Relaxed point defects in La2Ti2O7 (Cmc21)

Each is one defect in a periodic cell, named by the atoms that it adds and removes. Nearby atoms may have rearranged, and its site needn't be the most stable one. Unless it was free, the lattice is the bulk crystal's, which may come from another functional.

Ti in place of one La atom (La15O56Ti17, charge +1), loosely relaxed in r2SCAN:
88
Lattice="7.8168 0 5.5811 -7.8168 0 5.5811 1.9542 -12.7962 0" pbc="T T T"
O 0.001 -1.209 0.387
O 0.299 -7.144 1.139
O 2.032 -5.137 1.094
O -0.373 -9.867 1.691
O 2.075 -2.368 1.701
Ti 1.928 -6.779 2.001
La -1.907 -7.799 2.494
Ti -1.909 -4.206 2.496
O -0.005 -3.954 2.534
O 1.96 -11.447 2.591
Ti 2.023 -3.96 2.7
Ti -0.015 -11.26 2.781
Ti 3.919 -11.254 2.763
La -0.047 -1.434 2.802
La 3.943 -1.206 2.767
O 3.906 -3.882 3
O -1.959 -11.643 3.181
O 5.862 -11.601 3.192
O 1.93 -5.704 3.557
O -1.913 -5.657 3.717
O 5.928 -5.633 3.716
O 0.129 -7.56 3.914
O -4.009 -7.578 4.005
O 3.839 -7.573 3.975
O 1.737 -0.276 4.093
O -1.729 -0.237 4.119
O -1.696 -2.961 4.432
O 1.661 -3.015 4.416
O 6.242 -2.958 4.445
O -3.99 -10.408 4.515
O 0.079 -10.394 4.526
O 3.824 -10.429 4.53
O 7.898 -10.409 4.537
La -3.902 -5.286 5.006
La 3.972 -5.395 5.097
La 7.809 -4.98 5.124
La -0.042 -5.208 5.186
O -3.921 -1.367 5.347
O 3.907 -1.394 5.341
O 5.91 -8.752 5.438
Ti -4.015 -8.702 5.449
O -1.982 -8.724 5.399
Ti 3.858 -8.654 5.4
Ti 7.865 -8.657 5.411
Ti 0.027 -8.583 5.353
Ti -1.947 -1.559 5.532
Ti 5.885 -1.553 5.535
Ti -5.881 -1.516 5.516
Ti 1.953 -1.516 5.536
La -5.878 -11.553 5.573
La 1.937 -11.523 5.586
La -1.942 -11.284 5.628
La 5.87 -11.3 5.65
O -5.87 -9.034 5.703
O 1.951 -8.93 5.844
O 0.003 -1.231 5.922
O -0.048 -7.17 6.62
O -2.1 -5.22 6.595
O 2.04 -5.244 6.591
O 5.855 -5.207 6.584
O 3.965 -7.272 6.675
O -4.237 -7.222 6.776
O 4.116 -12.598 6.882
O 7.604 -12.573 6.917
O -3.676 -12.55 6.903
O -0.221 -12.548 6.917
O -3.531 -9.866 7.235
O 4.258 -9.895 7.278
O -0.343 -9.826 7.31
O -2.076 -2.397 7.279
O 2.063 -2.399 7.265
O 5.743 -2.406 7.275
La -1.976 -7.771 8.048
La 1.929 -7.593 7.956
O -0.017 -4.005 8.029
Ti -1.948 -4.206 8.067
Ti 1.996 -4.185 8.051
O 1.954 -11.407 8.166
Ti -0.017 -11.25 8.36
Ti 3.926 -11.299 8.356
La -0.007 -1.497 8.366
La 3.924 -1.297 8.365
O 3.899 -3.957 8.483
O 1.882 -5.557 9.329
O 0.068 -7.63 9.526
O -1.72 -0.25 9.69
O 1.699 -0.238 9.682
O 1.609 -2.934 10.018
